Relaxed structures: Ba5GaSi2

In Ba5GaSi2, one Ba atom in 20 (13-fold site) was replaced by K or La. All runs used one cell of 32 atoms, in which the atoms and the lattice relaxed.

Ba5GaSi2 (Fmmm), relaxed in r2SCAN:
{"group": "Fmmm", "cell": {"a": 12.04, "b": 12.043, "c": 17.169}, "sites": [["Ba", "8e", 0.25, 0.25, 0], ["Ba", "16m", 0, 0.1809, 0.3609], ["Ba", "16n", 0.1808, 0, 0.139], ["Ga", "8f", 0.25, 0.25, 0.25], ["Si", "8g", 0.1004, 0, 0.5], ["Si", "8h", 0, 0.1004, 0]]}

Ba5GaSi2 (Fmmm), relaxed in PBEsol:
{"group": "Fmmm", "cell": {"a": 11.781, "b": 11.786, "c": 16.839}, "sites": [["Ba", "8e", 0.25, 0.25, 0], ["Ba", "16m", 0, 0.1797, 0.3591], ["Ba", "16n", 0.1797, 0, 0.1409], ["Ga", "8f", 0.25, 0.25, 0.25], ["Si", "8g", 0.1016, 0, 0.5], ["Si", "8h", 0, 0.1016, 0]]}

Ba5GaSi2 (Fmmm), relaxed in HSE06:
{"group": "Fmmm", "cell": {"a": 12.077, "b": 12.085, "c": 17.217}, "sites": [["Ba", "8e", 0.25, 0.25, 0], ["Ba", "16m", 0, 0.1789, 0.3625], ["Ba", "16n", 0.179, 0, 0.1375], ["Ga", "8f", 0.25, 0.25, 0.25], ["Si", "8g", 0.1008, 0, 0.5], ["Si", "8h", 0, 0.1008, 0]]}

K substituting for Ba (13-fold site) in Ba5GaSi2 (Fmmm), 1 in 20, relaxed in r2SCAN:
32
Lattice="4.257 4.257 -8.5529 4.2904 4.2904 8.586 8.4762 -8.4762 0" pbc="T T T"
Ba 11.205 -1.51 -6.239
Ba 5.786 1.548 -6.196
Ga 12.728 -4.195 -4.296
Ga 8.52 0.013 -4.296
Ba 10.086 -2.628 -2.369
Ba 14.295 -1.547 -2.364
Ba 11.168 1.581 -2.364
Ba 5.862 -1.455 -2.348
Ba 2.784 1.624 -2.348
Ba 6.939 2.701 -2.256
Si 9.313 -5.095 -0.077
Si 7.62 -3.402 -0.077
Si 3.406 -0.832 0.012
Si 11.969 -0.745 -0.039
Si 5.116 0.878 0.041
Si 13.664 0.95 -0.031
Si 9.378 3.428 0.033
Si 7.666 5.14 0.033
Ba 12.618 -4.102 0.311
Ba 8.612 -0.097 0.311
Ba 5.732 -1.557 2.394
Ba 14.339 -1.426 2.383
Ba 2.681 1.494 2.394
Ba 11.289 1.625 2.383
Ba 6.985 2.747 2.398
K 9.924 -2.791 2.564
Ga 8.473 0.112 4.324
Ga 4.35 4.235 4.324
Ba 11.267 -1.447 6.07
Ba 5.792 1.554 6.163
Ba 8.537 0.07 8.416
Ba 4.308 4.299 8.416

K substituting for Ba (13-fold site) in Ba5GaSi2 (Fmmm), 1 in 20, relaxed in PBEsol:
32
Lattice="4.1657 4.1657 -8.3872 4.2017 4.2017 8.423 8.3014 -8.3014 0" pbc="T T T"
Ba 10.968 -1.484 -6.094
Ba 5.657 1.507 -6.049
Ga 12.461 -4.11 -4.208
Ga 8.342 0.008 -4.208
Ba 9.868 -2.585 -2.343
Ba 13.986 -1.508 -2.346
Ba 5.731 -1.417 -2.331
Ba 10.945 1.534 -2.346
Ba 2.734 1.58 -2.331
Ba 6.804 2.653 -2.247
Si 9.128 -5.007 -0.072
Si 7.445 -3.324 -0.072
Si 3.328 -0.822 0.011
Si 11.711 -0.741 -0.036
Si 5.025 0.875 0.046
Si 13.395 0.943 -0.032
Si 9.188 3.338 0.036
Si 7.489 5.038 0.036
Ba 12.374 -4.035 0.292
Ba 8.417 -0.078 0.292
Ba 5.608 -1.516 2.377
Ba 14.027 -1.391 2.367
Ba 2.635 1.457 2.377
Ba 11.061 1.575 2.367
Ba 6.86 2.709 2.405
K 9.708 -2.744 2.537
Ga 8.302 0.107 4.249
Ga 4.257 4.151 4.249
Ba 11.045 -1.408 5.933
Ba 5.66 1.509 6.023
Ba 8.354 0.074 8.251
Ba 4.225 4.203 8.251

K substituting for Ba (13-fold site) in Ba5GaSi2 (Fmmm), 1 in 20, relaxed in HSE06:
32
Lattice="4.276 4.276 -8.5967 4.3092 4.3092 8.6297 8.4874 -8.4874 0" pbc="T T T"
Ba 11.259 -1.472 -6.298
Ba 5.777 1.533 -6.237
Ga 12.758 -4.187 -4.318
Ga 8.544 0.027 -4.318
Ba 10.087 -2.644 -2.379
Ba 14.329 -1.51 -2.347
Ba 5.858 -1.442 -2.335
Ba 2.801 1.614 -2.335
Ba 11.221 1.598 -2.347
Ba 6.976 2.732 -2.232
Si 9.336 -5.097 -0.082
Si 7.634 -3.396 -0.082
Si 3.412 -0.832 0.009
Si 12.007 -0.724 -0.044
Si 5.134 0.891 0.037
Si 13.713 0.981 -0.036
Si 9.418 3.449 0.034
Si 7.693 5.174 0.034
Ba 12.629 -4.081 0.274
Ba 8.65 -0.102 0.274
Ba 5.731 -1.527 2.381
Ba 14.361 -1.395 2.362
Ba 2.716 1.487 2.381
Ba 11.336 1.63 2.362
Ba 7.016 2.773 2.357
K 9.938 -2.793 2.588
Ga 8.494 0.127 4.352
Ga 4.371 4.251 4.352
Ba 11.316 -1.415 6.139
Ba 5.788 1.544 6.229
Ba 8.557 0.09 8.489
Ba 4.334 4.314 8.489

La substituting for Ba (13-fold site) in Ba5GaSi2 (Fmmm), 1 in 20, relaxed in r2SCAN:
32
Lattice="4.2797 4.2797 -8.5149 4.1943 4.1943 8.43 8.5374 -8.5374 0" pbc="T T T"
Ba 12.774 -4.257 -8.291
Ba 8.55 -0.032 -8.291
Ba 5.806 1.537 -6.092
Ba 11.357 -1.449 -6.026
Ga 8.514 -0.009 -4.269
Ga 4.26 4.245 -4.269
Ba 6.979 2.71 -2.463
Ba 10.011 -2.795 -2.413
Ba 5.736 -1.631 -2.39
Ba 14.323 -1.526 -2.436
Ba 2.638 1.467 -2.39
Ba 11.28 1.517 -2.436
Ba 8.481 0.026 -0.217
Ba 4.294 4.212 -0.217
Si 5.092 0.823 -0.061
Si 9.364 3.378 -0.074
Si 7.646 5.095 -0.074
Si 11.846 -0.96 0.003
Si 3.379 -0.89 -0.033
Si 13.575 0.769 -0.028
Si 9.445 -5.068 0.098
Si 7.738 -3.361 0.098
La 10.124 -2.682 2.103
Ba 14.246 -1.613 2.314
Ba 5.856 -1.518 2.337
Ba 11.193 1.44 2.314
Ba 2.751 1.587 2.337
Ba 6.948 2.679 2.253
Ga 12.549 -4.191 4.038
Ga 8.615 -0.257 4.038
Ba 11.15 -1.656 6.119
Ba 5.749 1.48 6.114

La substituting for Ba (13-fold site) in Ba5GaSi2 (Fmmm), 1 in 20, relaxed in PBEsol:
32
Lattice="4.1898 4.1898 -8.3519 4.1114 4.1114 8.2738 8.3453 -8.3453 0" pbc="T T T"
Ba 12.473 -4.132 -8.1
Ba 8.386 -0.045 -8.1
Ba 11.142 -1.376 -5.851
Ba 5.674 1.502 -5.949
Ga 8.329 0 -4.181
Ga 4.173 4.156 -4.181
Ba 9.778 -2.74 -2.406
Ba 5.589 -1.601 -2.373
Ba 14.02 -1.461 -2.411
Ba 2.572 1.416 -2.373
Ba 11.057 1.503 -2.411
Ba 6.851 2.678 -2.447
Ba 8.295 0.034 -0.252
Ba 4.207 4.123 -0.252
Si 4.988 0.815 -0.072
Si 9.179 3.308 -0.063
Si 7.481 5.006 -0.063
Si 3.292 -0.88 -0.019
Si 11.579 -0.939 -0.001
Si 13.288 0.77 -0.021
Si 9.247 -4.963 0.095
Si 7.555 -3.271 0.095
La 9.902 -2.616 2.085
Ba 6.799 2.627 2.243
Ba 13.926 -1.562 2.297
Ba 5.717 -1.468 2.32
Ba 10.956 1.408 2.297
Ba 2.705 1.545 2.32
Ga 12.279 -4.095 3.962
Ga 8.423 -0.238 3.962
Ba 10.927 -1.591 5.987
Ba 5.635 1.462 5.991

La substituting for Ba (13-fold site) in Ba5GaSi2 (Fmmm), 1 in 20, relaxed in HSE06:
32
Lattice="4.2938 4.2938 -8.5417 4.199 4.199 8.4474 8.5695 -8.5695 0" pbc="T T T"
Ba 12.819 -4.276 -8.341
Ba 8.578 -0.035 -8.341
Ba 11.414 -1.44 -6.071
Ba 5.821 1.536 -6.142
Ga 8.535 -0.007 -4.286
Ga 4.277 4.251 -4.286
Ba 10.032 -2.822 -2.397
Ba 5.741 -1.611 -2.376
Ba 14.343 -1.539 -2.425
Ba 2.673 1.456 -2.376
Ba 11.315 1.489 -2.425
Ba 7.013 2.728 -2.449
Ba 8.502 0.02 -0.197
Ba 4.305 4.218 -0.197
Si 5.111 0.826 -0.055
Si 9.393 3.377 -0.078
Si 7.662 5.108 -0.078
Si 11.875 -0.979 0.004
Si 3.385 -0.9 -0.038
Si 13.616 0.762 -0.038
Si 9.48 -5.09 0.098
Si 7.764 -3.375 0.098
La 10.152 -2.702 2.08
Ba 6.986 2.701 2.237
Ba 14.279 -1.606 2.296
Ba 5.858 -1.516 2.322
Ba 11.248 1.425 2.296
Ba 2.769 1.574 2.322
Ga 12.568 -4.211 4.031
Ga 8.644 -0.286 4.031
Ba 11.188 -1.666 6.138
Ba 5.744 1.459 6.146
